Relaxed structures: P63/mmc Ti(10-10) on I-42d AgGaTe2(110)

4 cells of Ti(10-10) on 1 of AgGaTe2(110), with [2-423] along [1-11]; the film is strained by +3.0% and −3.6% in the plane and −0.4% along its normal. The learned potential PET-MAD placed the film on the substrate, for up to three pairs of terminations. DFT then relaxed up to 6 Å on each side of the interface, with the rest of the substrate held and the rest of the film rigid, and the same atoms of each slab alone.

The interface (Ag10Ga10Te20Ti40), relaxed in r2SCAN+rVV10:
80
Lattice="7.5084 0 0 -2.1894 7.1821 0 0 0 48" pbc="T T F"
Te -1.161 6.201 7.317
Te 3.776 2.854 7.928
Ag 3.167 0.155 8.54
Ga 6.065 3.987 8.464
Ag -1.96 6.928 9.872
Te 0.125 2.63 10.038
Ga 2.579 3.597 10.13
Te 2.801 6.217 10.238
Ga 3.754 0 12.341
Te 3.825 2.63 12.262
Ag -1.095 3.591 12.341
Te -0.93 6.348 12.42
Te 2.824 6.348 14.496
Ga 0 0 14.576
Ag 2.659 3.591 14.576
Te 0.07 2.63 14.655
Te -1.024 6.221 16.731
Ag 3.754 0 16.81
Ga -1.095 3.591 16.81
Te 3.919 2.757 16.889
Ag 0 0 19.044
Te 0.165 2.757 18.965
Ga 2.659 3.591 19.044
Te 2.73 6.221 19.123
Te 3.825 2.63 21.2
Ga 3.754 0 21.279
Ag -1.095 3.591 21.279
Te -0.93 6.348 21.358
Ag 2.559 3.595 23.434
Te 2.836 6.337 23.407
Ga -2.171 7.151 23.538
Te 0.018 2.596 23.587
Ag 3.748 0.258 25.559
Ga 6.22 3.57 25.634
Te -0.96 6.206 25.673
Te 3.72 2.969 25.947
Te -0.081 2.758 27.887
Te 2.728 6.536 27.981
Ag -1.685 6.869 28.303
Ga 3.869 2.904 28.585
Ti 3.384 0.3 30.032
Ti 6.137 1.18 30.042
Ti 6.219 4.119 30.017
Ti 1.421 2.196 30.119
Ti 3.83 5.448 30.183
Ti 1.266 4.839 30.908
Ti 4.003 2.806 30.998
Ti -1.354 6.787 30.968
Ti -0.15 2.842 32.293
Ti 2.747 6.777 32.334
Ti 2.431 1.2 32.596
Ti 5.11 4.775 32.593
Ti 2.449 3.974 33.168
Ti 0.175 5.644 33.241
Ti -0.073 0.266 33.378
Ti 4.934 2.123 33.436
Ti 3.648 0.296 35.061
Ti 1.223 2.092 35.061
Ti 6.307 3.887 35.061
Ti 3.883 5.683 35.061
Ti 6.189 1.196 35.826
Ti 3.765 2.991 35.826
Ti 1.34 4.787 35.826
Ti -1.084 6.583 35.826
Ti 2.432 1.197 37.575
Ti 0.007 2.992 37.575
Ti 5.091 4.788 37.575
Ti 2.667 6.583 37.575
Ti 7.398 0.299 38.311
Ti 4.974 2.095 38.311
Ti 2.549 3.89 38.311
Ti 0.125 5.686 38.311
Ti 3.644 0.299 39.972
Ti 1.22 2.095 39.972
Ti 6.304 3.89 39.972
Ti 3.879 5.686 39.972
Ti 6.185 1.197 40.729
Ti 3.761 2.993 40.729
Ti 1.336 4.788 40.729
Ti -1.088 6.584 40.729

The strained slab of P63/mmc Ti(10-10) alone (Ti40), relaxed in r2SCAN+rVV10:
40
Lattice="7.5084 0 0 -2.1894 7.1821 0 0 0 24" pbc="T T F"
Ti 3.722 0.238 6.627
Ti 1.145 2.145 6.625
Ti -1.127 3.829 6.628
Ti 3.805 5.736 6.625
Ti 6.186 1.195 7.385
Ti 3.759 2.99 7.423
Ti 1.337 4.786 7.385
Ti -1.089 6.582 7.423
Ti 2.44 1.19 9.082
Ti 0.016 2.986 9.103
Ti 5.1 4.781 9.082
Ti 2.676 6.577 9.103
Ti 7.396 0.301 9.862
Ti 4.97 2.098 9.86
Ti 2.547 3.892 9.862
Ti 0.121 5.689 9.86
Ti 3.662 0.285 11.615
Ti 1.237 2.081 11.615
Ti 6.321 3.876 11.615
Ti 3.896 5.672 11.615
Ti 6.203 1.185 12.38
Ti 3.778 2.98 12.38
Ti 1.354 4.776 12.38
Ti -1.071 6.571 12.38
Ti 2.446 1.185 14.129
Ti 0.021 2.981 14.129
Ti 5.105 4.777 14.129
Ti 2.681 6.572 14.129
Ti 7.412 0.288 14.865
Ti 4.987 2.083 14.865
Ti 2.563 3.879 14.865
Ti 0.138 5.674 14.865
Ti 3.658 0.288 16.526
Ti 1.234 2.084 16.526
Ti 6.318 3.879 16.526
Ti 3.893 5.675 16.526
Ti 6.199 1.186 17.283
Ti 3.774 2.982 17.283
Ti 1.35 4.777 17.283
Ti -1.075 6.573 17.283
